Relaxed structures from a DFT study of SiH4 adsorbed on AlN(0001), with three F for every four top Al atoms

They can include metastable forms and reference structures, such as a clean host or a free molecule. Learned potentials proposed many of the starting structures, and made any amorphous part.

A slab (Al48F9H13N48Si), relaxed in r2SCAN+rVV10 with the first 57 atoms held:
119
Lattice="10.7517 0 0 -5.3759 9.3113 0 0 0 28" pbc="T T F"
H 1.787 0.009 5
H -0.885 1.552 5
H 1.787 3.095 5
H 7.163 3.113 5
H 4.49 4.655 5
H 1.787 6.216 5
H 7.163 6.198 5
H -0.885 7.759 5
H 1.787 9.302 5
N 7.169 0.002 6.022
N 4.48 1.552 6.022
N 9.854 1.552 6.023
N 1.793 3.105 6.023
N 7.169 3.102 6.022
N -0.896 4.656 6.022
N 4.478 4.656 6.023
N -3.583 6.209 6.022
N 1.793 6.206 6.023
N -0.898 7.759 6.023
N 4.48 7.759 6.022
N -3.583 9.309 6.023
Al 3.621 0.064 6.586
Al 0.896 1.552 6.617
Al 6.199 1.552 6.586
Al 3.621 3.04 6.586
Al -1.755 3.167 6.586
Al 0.823 4.655 6.586
Al 6.272 4.656 6.617
Al -1.755 6.144 6.586
Al 3.621 6.271 6.586
Al 0.896 7.759 6.617
Al 6.199 7.759 6.586
Al 3.621 9.248 6.586
N 3.584 0 8.481
N 8.96 0 8.481
N 0.896 1.552 8.481
N 6.272 1.552 8.481
N -1.792 3.104 8.481
N 3.584 3.104 8.481
N 0.896 4.656 8.481
N 6.272 4.656 8.481
N -1.792 6.207 8.481
N 3.584 6.207 8.481
N -4.48 7.759 8.481
N 0.896 7.759 8.481
Al 1.792 0 9.069
Al 7.168 0 9.069
Al -0.896 1.552 9.069
Al 4.48 1.552 9.069
Al 1.792 3.104 9.069
Al 7.168 3.104 9.069
Al -0.896 4.656 9.069
Al 4.48 4.656 9.069
Al -3.584 6.207 9.069
Al 1.792 6.207 9.069
Al -0.896 7.759 9.069
Al 4.48 7.759 9.069
N 1.781 0.015 10.943
N 4.476 1.558 10.927
N 1.781 3.101 10.944
N 4.476 4.658 10.942
N -3.576 6.24 10.937
N -0.864 7.735 10.918
N 7.169 0.003 10.96
N 9.845 1.555 10.975
N 7.152 3.099 10.951
N -0.908 4.633 10.963
N 1.81 6.205 10.963
N 4.489 7.753 10.99
Al 3.572 3.103 11.543
Al 6.277 4.685 11.5
Al -1.783 6.209 11.54
Al -1.775 9.29 11.468
Al 6.247 1.542 11.574
Al 0.887 1.562 11.589
Al 8.925 3.092 11.597
Al 0.897 4.656 11.562
Al 3.597 6.197 11.623
Al -4.465 7.785 11.613
Al 0.916 7.755 11.585
Al 3.583 9.305 11.608
N 6.295 4.742 13.329
N -1.733 9.242 13.282
N 3.56 3.098 13.419
N 0.87 4.654 13.435
N -1.766 6.198 13.413
N 6.182 1.548 13.472
N 0.887 1.573 13.479
N 8.847 3.103 13.541
N -4.405 7.834 13.541
N 0.931 7.754 13.458
N 3.582 9.302 13.495
N 3.631 6.148 13.553
Al 1.938 0.108 14.013
Al 4.341 1.499 14.014
Al 6.971 3.15 14.022
Al -0.916 4.65 13.951
Al 4.569 4.555 14.006
Al -3.54 6.226 14.045
Al -0.867 7.746 14.009
Al 7.152 0.008 14.105
Al 9.835 1.544 14.12
Al 1.785 3.132 14.105
Al 1.793 6.193 14.121
Al 4.514 7.764 14.144
F 2.973 1.109 15.273
F 5.509 3.461 15.279
F -1.152 7.864 15.646
F 7.067 0.284 15.742
F 1.869 3.45 15.735
H -0.744 4.753 15.691
F 7.281 5.82 15.67
F -0.807 1.731 15.771
F 1.623 6.25 15.768
F 4.614 7.737 15.797
H 8.298 3.622 16.931
Si -1.23 4.426 17.119
H -0.103 3.679 17.692
H -1.47 5.761 17.683

A slab (Al48F9H13N48Si), relaxed in r2SCAN+rVV10 with the first 57 atoms held:
119
Lattice="10.7517 0 0 -5.3759 9.3113 0 0 0 28" pbc="T T F"
H 1.787 0.009 5
H -0.885 1.552 5
H 1.787 3.095 5
H 7.163 3.113 5
H 4.49 4.655 5
H 1.787 6.216 5
H 7.163 6.198 5
H -0.885 7.759 5
H 1.787 9.302 5
N 7.169 0.002 6.022
N 4.48 1.552 6.022
N 9.854 1.552 6.023
N 1.793 3.105 6.023
N 7.169 3.102 6.022
N -0.896 4.656 6.022
N 4.478 4.656 6.023
N -3.583 6.209 6.022
N 1.793 6.206 6.023
N -0.898 7.759 6.023
N 4.48 7.759 6.022
N -3.583 9.309 6.023
Al 3.621 0.064 6.586
Al 0.896 1.552 6.617
Al 6.199 1.552 6.586
Al 3.621 3.04 6.586
Al -1.755 3.167 6.586
Al 0.823 4.655 6.586
Al 6.272 4.656 6.617
Al -1.755 6.144 6.586
Al 3.621 6.271 6.586
Al 0.896 7.759 6.617
Al 6.199 7.759 6.586
Al 3.621 9.248 6.586
N 3.584 0 8.481
N 8.96 0 8.481
N 0.896 1.552 8.481
N 6.272 1.552 8.481
N -1.792 3.104 8.481
N 3.584 3.104 8.481
N 0.896 4.656 8.481
N 6.272 4.656 8.481
N -1.792 6.207 8.481
N 3.584 6.207 8.481
N -4.48 7.759 8.481
N 0.896 7.759 8.481
Al 1.792 0 9.069
Al 7.168 0 9.069
Al -0.896 1.552 9.069
Al 4.48 1.552 9.069
Al 1.792 3.104 9.069
Al 7.168 3.104 9.069
Al -0.896 4.656 9.069
Al 4.48 4.656 9.069
Al -3.584 6.207 9.069
Al 1.792 6.207 9.069
Al -0.896 7.759 9.069
Al 4.48 7.759 9.069
N 4.491 1.539 10.928
N 1.795 3.074 10.907
N -0.92 4.646 10.946
N 4.48 4.684 10.917
N -3.576 6.233 10.926
N 1.785 0.009 10.964
N -0.901 1.572 10.995
N 7.16 3.093 10.965
N 1.794 6.198 10.957
N -0.866 7.759 10.95
N 4.471 7.76 10.982
N 1.792 9.295 10.985
Al 3.594 3.111 11.464
Al 0.894 4.618 11.493
Al 6.272 4.682 11.489
Al -1.784 6.222 11.545
Al -1.78 9.304 11.546
Al 8.961 0.008 11.618
Al 6.258 1.533 11.59
Al 0.899 1.568 11.604
Al 8.937 3.121 11.631
Al 3.573 6.203 11.617
Al 0.912 7.729 11.639
Al -4.484 7.765 11.577
N 3.634 3.137 13.277
N 0.879 4.503 13.306
N 6.272 4.736 13.315
N -1.78 6.237 13.409
N -1.775 9.301 13.416
N 8.971 0.025 13.514
N 6.214 1.529 13.502
N 0.926 1.58 13.517
N 3.57 6.166 13.549
N -4.466 7.771 13.478
N 8.871 3.172 13.609
N 0.934 7.669 13.562
Al 1.826 0.013 13.993
Al 4.364 1.598 14.028
Al 6.979 3.169 14.016
Al 4.535 4.58 13.989
Al -0.831 4.747 14.01
Al -3.553 6.201 14.008
Al -0.894 1.596 14.141
Al 1.947 3.121 14.067
Al 1.714 5.963 14.144
Al -0.889 7.75 14.114
Al 4.476 7.752 14.108
Al 1.789 9.287 14.126
F 3.103 1.83 15.32
F 5.469 3.455 15.258
F 2.422 4.474 15.293
F 0.04 5.607 15.345
F 7.278 5.788 15.635
F -1.218 8.023 15.736
H -3.787 9.108 15.742
F 7.112 0.12 15.784
F -0.704 1.785 15.793
F 4.575 7.686 15.777
Si -3.734 8.924 17.266
H -3.634 7.475 17.476
H 0.382 0.222 17.719
H 2.833 0.37 17.684

A slab (Al48F9H13N48Si), relaxed in r2SCAN+rVV10 with the first 57 atoms held:
119
Lattice="10.7517 0 0 -5.3759 9.3113 0 0 0 28" pbc="T T F"
H 1.787 0.009 5
H -0.885 1.552 5
H 1.787 3.095 5
H 7.163 3.113 5
H 4.49 4.655 5
H 1.787 6.216 5
H 7.163 6.198 5
H -0.885 7.759 5
H 1.787 9.302 5
N 7.169 0.002 6.022
N 4.48 1.552 6.022
N 9.854 1.552 6.023
N 1.793 3.105 6.023
N 7.169 3.102 6.022
N -0.896 4.656 6.022
N 4.478 4.656 6.023
N -3.583 6.209 6.022
N 1.793 6.206 6.023
N -0.898 7.759 6.023
N 4.48 7.759 6.022
N -3.583 9.309 6.023
Al 3.621 0.064 6.586
Al 0.896 1.552 6.617
Al 6.199 1.552 6.586
Al 3.621 3.04 6.586
Al -1.755 3.167 6.586
Al 0.823 4.655 6.586
Al 6.272 4.656 6.617
Al -1.755 6.144 6.586
Al 3.621 6.271 6.586
Al 0.896 7.759 6.617
Al 6.199 7.759 6.586
Al 3.621 9.248 6.586
N 3.584 0 8.481
N 8.96 0 8.481
N 0.896 1.552 8.481
N 6.272 1.552 8.481
N -1.792 3.104 8.481
N 3.584 3.104 8.481
N 0.896 4.656 8.481
N 6.272 4.656 8.481
N -1.792 6.207 8.481
N 3.584 6.207 8.481
N -4.48 7.759 8.481
N 0.896 7.759 8.481
Al 1.792 0 9.069
Al 7.168 0 9.069
Al -0.896 1.552 9.069
Al 4.48 1.552 9.069
Al 1.792 3.104 9.069
Al 7.168 3.104 9.069
Al -0.896 4.656 9.069
Al 4.48 4.656 9.069
Al -3.584 6.207 9.069
Al 1.792 6.207 9.069
Al -0.896 7.759 9.069
Al 4.48 7.759 9.069
N 4.491 1.534 10.904
N 1.782 3.104 10.932
N 4.475 4.674 10.923
N -0.87 7.735 10.926
N 1.781 0.019 10.955
N 9.847 1.562 10.978
N 7.143 3.112 10.958
N -0.905 4.635 10.976
N -3.582 6.233 10.951
N 1.802 6.2 10.969
N 4.49 7.755 10.992
N 1.804 9.304 10.956
Al 3.598 3.097 11.461
Al 6.249 4.69 11.548
Al -1.774 9.29 11.481
Al 6.26 1.535 11.553
Al 0.891 1.577 11.589
Al 8.915 3.096 11.598
Al 0.902 4.648 11.575
Al -1.79 6.21 11.553
Al 3.59 6.197 11.634
Al -4.467 7.781 11.618
Al 0.913 7.753 11.59
Al 3.591 9.308 11.611
N 3.625 3.049 13.269
N -1.736 9.255 13.311
N 6.212 1.523 13.435
N 6.212 4.747 13.395
N -1.776 6.199 13.431
N 8.979 0.011 13.503
N 0.907 1.621 13.493
N 8.826 3.11 13.542
N 0.882 4.618 13.476
N 0.921 7.755 13.465
N 3.595 6.171 13.552
N -4.408 7.841 13.553
Al -0.922 4.643 13.943
Al 1.925 0.126 13.987
Al 4.388 1.52 13.959
Al 6.933 3.144 14.012
Al -0.876 7.75 14.035
Al 7.166 0.008 14.089
Al -0.907 1.578 14.121
Al 1.941 3.152 14.057
Al 4.423 4.517 14.127
Al -3.565 6.213 14.079
Al 1.777 6.193 14.149
Al 4.506 7.761 14.136
F 2.917 1.34 15.224
F 5.497 3.29 15.275
F 2.877 4.113 15.329
F 7.098 0.276 15.731
H -0.959 4.746 15.684
F 7.292 5.82 15.707
F -1.215 7.939 15.66
F -0.704 1.848 15.764
F 1.349 6.256 15.765
F 4.573 7.718 15.795
Si -0.731 4.677 17.195
H 0.568 3.999 17.339
H -1.873 3.856 17.637
H -0.773 6.077 17.637

A slab (Al48F9H13N48Si), relaxed in r2SCAN+rVV10 with the first 57 atoms held:
119
Lattice="10.7517 0 0 -5.3759 9.3113 0 0 0 28" pbc="T T F"
H 1.787 0.009 5
H -0.885 1.552 5
H 1.787 3.095 5
H 7.163 3.113 5
H 4.49 4.655 5
H 1.787 6.216 5
H 7.163 6.198 5
H -0.885 7.759 5
H 1.787 9.302 5
N 7.169 0.002 6.022
N 4.48 1.552 6.022
N 9.854 1.552 6.023
N 1.793 3.105 6.023
N 7.169 3.102 6.022
N -0.896 4.656 6.022
N 4.478 4.656 6.023
N -3.583 6.209 6.022
N 1.793 6.206 6.023
N -0.898 7.759 6.023
N 4.48 7.759 6.022
N -3.583 9.309 6.023
Al 3.621 0.064 6.586
Al 0.896 1.552 6.617
Al 6.199 1.552 6.586
Al 3.621 3.04 6.586
Al -1.755 3.167 6.586
Al 0.823 4.655 6.586
Al 6.272 4.656 6.617
Al -1.755 6.144 6.586
Al 3.621 6.271 6.586
Al 0.896 7.759 6.617
Al 6.199 7.759 6.586
Al 3.621 9.248 6.586
N 3.584 0 8.481
N 8.96 0 8.481
N 0.896 1.552 8.481
N 6.272 1.552 8.481
N -1.792 3.104 8.481
N 3.584 3.104 8.481
N 0.896 4.656 8.481
N 6.272 4.656 8.481
N -1.792 6.207 8.481
N 3.584 6.207 8.481
N -4.48 7.759 8.481
N 0.896 7.759 8.481
Al 1.792 0 9.069
Al 7.168 0 9.069
Al -0.896 1.552 9.069
Al 4.48 1.552 9.069
Al 1.792 3.104 9.069
Al 7.168 3.104 9.069
Al -0.896 4.656 9.069
Al 4.48 4.656 9.069
Al -3.584 6.207 9.069
Al 1.792 6.207 9.069
Al -0.896 7.759 9.069
Al 4.48 7.759 9.069
N 4.491 1.534 10.904
N 1.782 3.104 10.932
N 4.475 4.674 10.923
N -0.87 7.736 10.926
N 1.781 0.019 10.955
N 9.847 1.562 10.978
N 7.143 3.112 10.958
N -0.905 4.636 10.976
N -3.582 6.233 10.951
N 1.801 6.2 10.969
N 4.49 7.755 10.992
N 1.804 9.304 10.956
Al 3.598 3.097 11.461
Al 6.249 4.69 11.548
Al -1.774 9.291 11.481
Al 6.26 1.535 11.552
Al 0.891 1.578 11.589
Al 8.915 3.096 11.599
Al 0.902 4.648 11.576
Al -1.79 6.21 11.553
Al 3.591 6.197 11.634
Al -4.467 7.782 11.618
Al 0.913 7.753 11.59
Al 3.591 9.308 11.61
N 3.625 3.049 13.269
N -1.737 9.255 13.312
N 6.212 1.522 13.435
N 6.212 4.747 13.395
N -1.776 6.199 13.432
N 8.979 0.011 13.503
N 0.907 1.622 13.493
N 8.826 3.111 13.543
N 0.882 4.618 13.478
N 0.921 7.755 13.465
N 3.595 6.171 13.551
N -4.408 7.841 13.553
Al -0.922 4.644 13.945
Al 1.924 0.126 13.986
Al 4.389 1.521 13.959
Al 6.933 3.144 14.012
Al -0.876 7.75 14.035
Al 7.166 0.008 14.089
Al -0.907 1.578 14.121
Al 1.941 3.151 14.058
Al 4.424 4.517 14.127
Al -3.566 6.213 14.079
Al 1.778 6.194 14.147
Al 4.505 7.761 14.136
F 2.916 1.342 15.223
F 5.496 3.288 15.274
F 2.879 4.113 15.329
F 7.098 0.276 15.731
H -0.968 4.756 15.688
F 7.288 5.823 15.708
F -1.21 7.938 15.661
F -0.705 1.846 15.764
F 1.358 6.259 15.765
F 4.572 7.719 15.795
Si -0.688 4.674 17.191
H 0.611 3.988 17.292
H -0.712 6.069 17.646
H -1.818 3.853 17.662
